Relaxed surfaces of Hf2Sb3Te (Pnnm)

Miller indices refer to the conventional cell with roughly a = 15.2 Å, b = 10.0 Å, c = 3.9 Å. A slab's termination, or an adsorbate's site, needn't be the most stable one. Unless it was free, the lattice is the bulk crystal's, which may come from another functional.

A (010) slab (16 Hf, 24 Sb and 8 Te atoms), relaxed in r2SCAN+rVV10:
48
Lattice="3.8705 0 0 0 15.3999 0 0 0 34.1897" pbc="T T F"
Te 1.935 6.452 7.369
Sb 0 15.094 8.328
Hf 0 4.488 8.372
Sb 1.935 12.899 8.754
Sb 1.935 2.582 9.19
Hf 0 7.712 9.172
Sb 0 10.641 9.674
Hf 1.935 15.354 10.558
Sb 0 5.51 10.92
Sb 1.935 8.648 11.127
Hf 1.935 11.473 11.864
Te 0 13.733 12.067
Te 0 1.619 12.241
Hf 1.935 3.927 12.357
Sb 1.935 6.803 13.411
Sb 0 10.103 13.766
Hf 1.935 15.311 13.844
Sb 0 4.643 14.5
Sb 1.935 12.368 14.737
Sb 1.935 2.422 15.506
Hf 0 7.558 15.47
Sb 0 14.5 15.947
Hf 0 11.641 16.826
Te 1.935 9.335 16.901
Te 1.935 6.065 17.289
Hf 0 3.759 17.364
Sb 0 0.9 18.243
Hf 0 7.842 18.719
Sb 1.935 12.978 18.684
Sb 1.935 3.032 19.453
Sb 0 10.757 19.69
Hf 1.935 0.089 20.345
Sb 0 5.297 20.424
Sb 1.935 8.597 20.779
Hf 1.935 11.473 21.832
Te 0 13.781 21.949
Te 0 1.667 22.123
Hf 1.935 3.926 22.326
Sb 1.935 6.752 23.063
Sb 0 9.889 23.27
Hf 1.935 0.046 23.631
Sb 0 4.759 24.516
Hf 0 7.688 25.018
Sb 1.935 12.818 25
Sb 1.935 2.501 25.436
Hf 0 10.912 25.817
Sb 0 0.306 25.861
Te 1.935 8.948 26.82

A (110) slab (16 Hf, 24 Sb and 8 Te atoms), relaxed in r2SCAN+rVV10:
48
Lattice="3.8705 0 0 0 18.2356 0 0 0 30.3915" pbc="T T F"
Sb 0 5.011 7.356
Te 0 8.999 7.445
Te 1.935 18.141 7.639
Sb 1.935 13.956 8.395
Hf 0 1.935 8.478
Hf 1.935 10.985 8.564
Hf 1.935 6.897 8.803
Hf 0 16.102 9.126
Sb 1.935 3.954 9.452
Sb 0 11.573 10.662
Sb 1.935 9.136 10.796
Sb 0 6.697 11.048
Sb 0 0.955 11.083
Sb 1.935 16.726 11.295
Sb 0 14.343 11.53
Sb 1.935 3.73 12.474
Hf 0 9.671 12.962
Hf 1.935 0.797 13.284
Hf 1.935 14.871 13.706
Hf 0 5.555 13.843
Sb 1.935 11.815 13.784
Te 1.935 7.785 14.205
Te 0 17.075 14.47
Sb 0 2.598 14.558
Sb 0 10.407 15.834
Te 0 14.166 15.922
Te 1.935 5.22 16.187
Hf 0 7.451 16.548
Sb 1.935 1.19 16.608
Hf 1.935 16.369 16.685
Hf 1.935 12.209 17.108
Hf 0 3.334 17.429
Sb 1.935 9.275 17.918
Sb 0 16.897 18.861
Sb 1.935 14.515 19.096
Sb 0 6.308 19.343
Sb 0 12.05 19.309
Sb 1.935 3.869 19.595
Sb 0 1.432 19.729
Sb 1.935 9.052 20.94
Hf 0 15.139 21.265
Hf 1.935 6.108 21.589
Hf 1.935 2.02 21.828
Hf 0 11.07 21.913
Sb 1.935 17.285 21.996
Te 1.935 13.1 22.752
Te 0 4.006 22.946
Sb 0 7.994 23.036

A (100) slab (8 Hf, 12 Sb and 4 Te atoms), relaxed in r2SCAN+rVV10 with the first 10 atoms held:
24
Lattice="3.8705 0 0 0 9.7662 0 0 0 29.6174" pbc="T T F"
Sb 0 1.13 11.881
Hf 1.935 3.235 12.681
Hf 1.935 6.532 12.897
Sb 0 8.637 13.697
Te 0 4.712 14.417
Sb 1.935 1.587 15.2
Sb 1.935 7.447 15.802
Hf 0 9.518 16.533
Hf 1.935 4.634 16.744
Sb 0 2.564 17.476
Sb 0 3.282 7.624
Sb 0 7.213 7.97
Hf 1.935 5.197 8.983
Hf 0 0.167 9.171
Sb 1.935 2.303 9.722
Sb 1.935 8.145 10.361
Te 0 5.061 11.183
Sb 0 6.425 18.071
Te 1.935 9.616 18.777
Sb 1.935 3.849 19.732
Hf 0 1.559 20.257
Hf 0 8.155 20.436
Sb 1.935 6.226 21.462
Te 1.935 0.24 22.119

A (210) slab (16 Hf, 24 Sb and 8 Te atoms), relaxed in r2SCAN+rVV10 with the first 20 atoms held:
48
Lattice="3.8705 0 0 0 24.8732 0 0 0 26.7984" pbc="T T F"
Sb 0 8.558 11.154
Hf 0 13.798 11.312
Sb 1.935 21.187 11.306
Te 1.935 11.563 11.761
Sb 1.935 15.946 11.987
Te 0 4.978 12.226
Hf 1.935 2.607 12.293
Sb 0 19.01 12.488
Hf 0 22.36 13.162
Sb 1.935 24.627 13.252
Sb 1.935 7.916 13.547
Hf 0 10.183 13.636
Sb 0 13.532 14.31
Hf 1.935 5.062 14.505
Te 0 2.692 14.572
Sb 1.935 16.596 14.812
Te 1.935 20.98 15.038
Sb 1.935 11.356 15.492
Hf 0 18.744 15.487
Sb 0 23.985 15.644
Sb 1.935 24.809 7.443
Hf 0 1.998 7.795
Te 0 19.902 8.216
Sb 0 5.624 8.259
Hf 1.935 22.101 8.596
Sb 1.935 8.976 8.769
Te 1.935 13.197 8.85
Sb 1.935 3.597 9.354
Sb 0 16.316 9.6
Hf 0 11.091 9.662
Hf 1.935 18.45 10.312
Sb 0 23.377 10.376
Sb 0 1.385 10.513
Hf 1.935 6.396 10.462
Hf 1.935 1.274 16.337
Sb 0 6.284 16.286
Sb 0 9.165 16.422
Hf 1.935 14.093 16.486
Hf 0 21.452 17.137
Sb 0 16.226 17.198
Sb 1.935 4.072 17.444
Te 1.935 19.345 17.948
Sb 1.935 23.567 18.029
Hf 1.935 10.442 18.202
Sb 0 2.046 18.539
Te 0 12.64 18.582
Hf 0 5.671 19.004
Sb 1.935 7.733 19.356

A (310) slab (24 Hf, 36 Sb and 12 Te atoms), relaxed in r2SCAN+rVV10:
72
Lattice="3.8705 0 0 0 33.0994 0 0 0 29.1879" pbc="T T F"
Sb 0 16.115 8.226
Te 1.935 12.686 8.308
Sb 0 25.026 8.609
Te 0 29.326 8.61
Sb 1.935 8.548 9.006
Hf 1.935 18.128 9.022
Sb 1.935 21.133 9.138
Sb 0 5.044 9.192
Hf 0 1.594 9.403
Sb 1.935 32.672 9.406
Hf 0 10.783 9.608
Hf 1.935 27.201 9.561
Hf 0 13.798 10.448
Sb 1.935 3.329 10.729
Sb 1.935 15.986 10.815
Sb 0 19.248 10.887
Hf 0 22.431 10.892
Sb 1.935 24.68 10.914
Hf 1.935 30.107 10.887
Hf 1.935 6.253 11.171
Sb 0 8.458 11.375
Te 1.935 11.749 11.564
Te 0 27.878 11.633
Sb 0 1.356 12.224
Sb 0 31.61 12.652
Te 1.935 21.51 13.08
Te 0 5.195 13.205
Sb 0 24.492 13.281
Sb 1.935 17.127 13.443
Sb 0 14.071 13.547
Hf 0 10.617 13.566
Hf 1.935 26.684 13.621
Hf 1.935 2.905 13.774
Sb 1.935 8.365 13.84
Hf 0 19.385 13.876
Sb 1.935 29.651 13.982
Sb 1.935 12.094 15.206
Sb 1.935 0.28 15.348
Hf 0 22.359 15.312
Hf 1.935 5.74 15.414
Hf 1.935 15.061 15.567
Sb 0 27.674 15.641
Hf 0 31.127 15.622
Sb 1.935 24.618 15.745
Sb 0 17.253 15.907
Te 0 3.45 15.983
Te 1.935 20.235 16.108
Sb 0 10.134 16.536
Sb 0 7.288 16.964
Te 0 13.866 17.555
Te 1.935 29.995 17.623
Sb 0 0.186 17.813
Hf 1.935 2.392 18.017
Hf 1.935 11.637 18.3
Sb 1.935 17.064 18.274
Hf 0 19.313 18.296
Sb 0 22.496 18.301
Sb 1.935 25.758 18.373
Sb 1.935 5.316 18.459
Hf 0 27.946 18.739
Hf 1.935 14.543 19.627
Hf 0 30.961 19.58
Hf 0 7.051 19.785
Sb 1.935 9.072 19.782
Sb 0 3.601 19.996
Sb 1.935 20.611 20.05
Sb 1.935 0.097 20.182
Hf 1.935 23.616 20.166
Te 0 12.418 20.578
Sb 0 16.718 20.579
Te 1.935 29.058 20.88
Sb 0 25.629 20.962
